Relaxed surfaces of SnMgAu2Pb4Zr4Pt4 (I-4)

Miller indices refer to the conventional cell with roughly a = 10.4 Å, c = 6.6 Å. A slab's termination, or an adsorbate's site, needn't be the most stable one. Unless it was free, the lattice is the bulk crystal's, which may come from another functional.

A (130) slab (8 Au, 4 Mg, 16 Pb, 16 Pt, 4 Sn and 16 Zr atoms), relaxed in r2SCAN+rVV10 with the first 26 atoms held:
64
Lattice="6.4676 0 0 3.2338 16.3711 0 0 0 28.2092" pbc="T T F"
Pb 3.299 9.787 12.313
Zr 6.476 9.746 12.402
Zr 3.225 13.162 12.39
Pb 6.403 13.252 12.432
Sn 0 0 12.468
Mg 3.234 0 12.468
Pb 3.169 3.119 12.503
Zr 6.459 3.209 12.545
Zr 3.242 6.625 12.533
Pb 6.532 6.584 12.622
Pt 4.721 4.956 14.048
Pt 1.747 8.242 14.149
Au 4.851 11.46 14.105
Au 8.084 11.46 14.105
Pt 8.214 14.678 14.06
Pt 1.487 1.593 14.161
Pb 6.532 16.335 15.587
Zr 3.225 3.339 15.665
Pb 6.403 3.429 15.706
Sn 3.234 6.548 15.742
Mg 6.468 6.548 15.742
Zr 3.242 16.294 15.676
Pb 6.403 9.668 15.778
Zr 3.225 9.757 15.819
Zr 6.476 13.174 15.807
Pb 3.299 13.133 15.897
Au 6.01 0.616 6.68
Pb 4.529 7.998 7.458
Au 8.088 14.772 7.721
Pt 1.586 1.842 8
Pt 1.767 8.152 7.964
Pt 4.97 11.282 7.964
Pb 6.222 3.588 9.042
Pb 3.214 12.996 9.096
Zr 6.413 13.058 9.25
Pb 3.232 0.06 9.263
Zr 6.5 0.175 9.329
Zr 6.69 6.618 9.327
Sn 6.624 9.788 9.253
Zr 3.204 3.325 9.408
Mg 3.233 9.854 9.423
Au 3.427 6.241 9.473
Pt 5.048 8.131 10.8
Pt 4.729 14.756 10.762
Pt 4.947 1.701 10.883
Pt 7.989 11.51 10.854
Au 1.574 4.865 10.984
Au 4.866 1.64 17.323
Pt 1.701 4.926 17.303
Pt 7.985 11.369 17.348
Pt 4.74 8.151 17.403
Pt 5.016 14.777 17.427
Au 0.975 1.093 18.306
Zr 6.275 3.64 18.727
Zr 3.267 6.462 18.799
Mg 3.19 12.914 18.774
Zr 6.504 9.727 18.892
Zr 6.802 16.102 18.859
Pb 6.489 6.617 19.128
Sn 6.311 12.853 19.069
Pb 3.076 3.166 19.151
Pb 3.208 9.748 19.23
Pt 8.094 14.437 20.264
Pb 4.14 15.474 20.301
